Relaxed structures from a DFT study of MoCl4 adsorbed on Mo(110) precovered with 23.2 B per nm²

They can include metastable forms and reference structures, such as a clean host or a free molecule. Learned potentials proposed many of the starting structures, and made any amorphous part.

A slab (B26Cl4Mo65), relaxed in rev-vdW-DF2 with the first 32 atoms held:
95
Lattice="10.9074 0 0 -3.6358 10.2836 0 0 0 27.5" pbc="T T F"
Mo 0 0 6
Mo 2.727 0 6
Mo 5.454 0 6
Mo 8.181 0 6
Mo -0.909 2.571 6
Mo 1.818 2.571 6
Mo 4.545 2.571 6
Mo 7.272 2.571 6
Mo -1.818 5.142 6
Mo 0.909 5.142 6
Mo 3.636 5.142 6
Mo 6.363 5.142 6
Mo -2.727 7.713 6
Mo 0 7.713 6
Mo 2.727 7.713 6
Mo 5.454 7.713 6
Mo 0.909 1.285 8.226
Mo 3.636 1.285 8.226
Mo 6.363 1.285 8.226
Mo 9.089 1.285 8.226
Mo 0 3.856 8.226
Mo 2.727 3.856 8.226
Mo 5.454 3.856 8.226
Mo 8.181 3.856 8.226
Mo -0.909 6.427 8.226
Mo 1.818 6.427 8.226
Mo 4.545 6.427 8.226
Mo 7.272 6.427 8.226
Mo -1.818 8.998 8.226
Mo 0.909 8.998 8.226
Mo 3.636 8.998 8.226
Mo 6.363 8.998 8.226
Mo 4.556 2.592 10.314
Mo 6.347 5.124 10.314
Mo -2.711 7.731 10.314
Mo -0.921 10.263 10.314
Mo 10.883 0.017 10.526
Mo 1.752 2.603 10.467
Mo 7.296 2.554 10.526
Mo -1.766 5.091 10.467
Mo 3.578 5.183 10.488
Mo 0.058 7.672 10.488
Mo 5.401 7.764 10.467
Mo 1.883 10.251 10.467
Mo 8.187 0.01 10.597
Mo 9.992 2.561 10.597
Mo 0.901 5.131 10.565
Mo 2.735 7.724 10.565
Mo 3.636 1.285 12.273
Mo 7.272 6.427 12.273
Mo 5.331 3.943 12.478
Mo -1.695 8.912 12.478
Mo 1.013 1.2 12.82
Mo 6.259 1.371 12.82
Mo 2.78 3.726 12.799
Mo 8.065 3.926 12.82
Mo -1.049 6.434 12.8
Mo 4.685 6.421 12.799
Mo 6.478 8.929 12.82
Mo 0.856 9.128 12.8
Mo -0.013 3.838 12.915
Mo 1.818 6.427 12.873
Mo 3.649 9.017 12.915
Mo 9.089 1.285 12.958
B 2.709 0.108 14.052
B 4.563 2.463 14.052
B 6.47 5.161 14.052
B 8.073 7.694 14.052
B 6.3 3.258 14.321
B -2.664 9.597 14.321
B 4.372 0.713 14.398
B 2.899 1.859 14.398
B 8.057 5.924 14.398
B 6.486 6.931 14.398
B 10.513 0.279 14.537
B 7.666 2.292 14.537
B 1.423 2.825 14.517
B 1.591 4.628 14.499
B -1.447 4.854 14.517
B 3.265 5.404 14.502
B 0.197 5.614 14.499
B 3.438 7.24 14.499
B 0.371 7.45 14.502
B 5.082 8 14.517
B 2.044 8.226 14.499
B 2.212 10.029 14.517
B 7.473 0.483 14.585
B -0.202 2.088 14.585
B 9.308 3.077 14.585
B 5.235 9.778 14.585
Mo 1.818 6.427 16.003
Cl 3.918 4.942 16.191
Cl -0.283 7.913 16.191
Cl 0.858 5.071 17.648
Cl 2.777 7.784 17.648

A slab (B26Cl4Mo65, net moment 0.8 μB), relaxed in rev-vdW-DF2 with the first 32 atoms held:
95
Lattice="10.9074 0 0 -3.6358 10.2836 0 0 0 27.5" pbc="T T F"
Mo 0 0 6
Mo 2.727 0 6
Mo 5.454 0 6
Mo 8.181 0 6
Mo -0.909 2.571 6
Mo 1.818 2.571 6
Mo 4.545 2.571 6
Mo 7.272 2.571 6
Mo -1.818 5.142 6
Mo 0.909 5.142 6
Mo 3.636 5.142 6
Mo 6.363 5.142 6
Mo -2.727 7.713 6
Mo 0 7.713 6
Mo 2.727 7.713 6
Mo 5.454 7.713 6
Mo 0.909 1.285 8.226
Mo 3.636 1.285 8.226
Mo 6.363 1.285 8.226
Mo 9.089 1.285 8.226
Mo 0 3.856 8.226
Mo 2.727 3.856 8.226
Mo 5.454 3.856 8.226
Mo 8.181 3.856 8.226
Mo -0.909 6.427 8.226
Mo 1.818 6.427 8.226
Mo 4.545 6.427 8.226
Mo 7.272 6.427 8.226
Mo -1.818 8.998 8.226
Mo 0.909 8.998 8.226
Mo 3.636 8.998 8.226
Mo 6.363 8.998 8.226
Mo 4.557 2.594 10.312
Mo 6.345 5.123 10.312
Mo -2.708 7.733 10.321
Mo -0.921 10.26 10.321
Mo 10.895 0.009 10.529
Mo 1.76 2.607 10.467
Mo 7.294 2.556 10.529
Mo -1.772 5.089 10.467
Mo 3.572 5.187 10.489
Mo 0.051 7.677 10.49
Mo 5.4 7.756 10.467
Mo 1.884 10.259 10.467
Mo 8.195 0.009 10.586
Mo 9.994 2.555 10.586
Mo 0.899 5.127 10.554
Mo 2.738 7.727 10.555
Mo 3.644 1.302 12.274
Mo 7.26 6.415 12.274
Mo 5.329 3.945 12.488
Mo -1.687 8.906 12.527
Mo 1.031 1.183 12.827
Mo 6.269 1.384 12.826
Mo 2.783 3.75 12.813
Mo -0.011 3.823 12.839
Mo 8.057 3.913 12.826
Mo -1.083 6.417 12.804
Mo 4.665 6.41 12.814
Mo 6.501 8.918 12.828
Mo 3.665 9.02 12.84
Mo 0.861 9.166 12.804
Mo 1.735 6.486 12.861
Mo 9.095 1.282 12.979
B 2.732 0.118 14.067
B 4.575 2.465 14.071
B 6.474 5.149 14.072
B 8.072 7.669 14.068
B 6.296 3.262 14.341
B 3.14 5.493 14.291
B 4.391 0.718 14.386
B 2.9 1.875 14.381
B 0.214 5.56 14.445
B 8.059 5.905 14.386
B 6.471 6.925 14.382
B 2.101 8.229 14.445
B 10.495 0.292 14.523
B 7.665 2.294 14.526
B 1.424 2.846 14.517
B 1.632 4.665 14.546
B -1.419 4.838 14.509
B 3.418 7.191 14.545
B 0.372 7.45 14.47
B 5.064 7.993 14.518
B -2.622 9.569 14.454
B 2.237 10.01 14.509
B 7.479 0.468 14.568
B -0.186 2.111 14.561
B 9.324 3.077 14.568
B 5.219 9.757 14.561
Cl -0.112 7.793 16.164
Mo -3.379 10.123 16.56
Cl 2.107 0.749 17.417
Cl 9.459 1.041 17.428
Cl 7.295 8.079 17.422
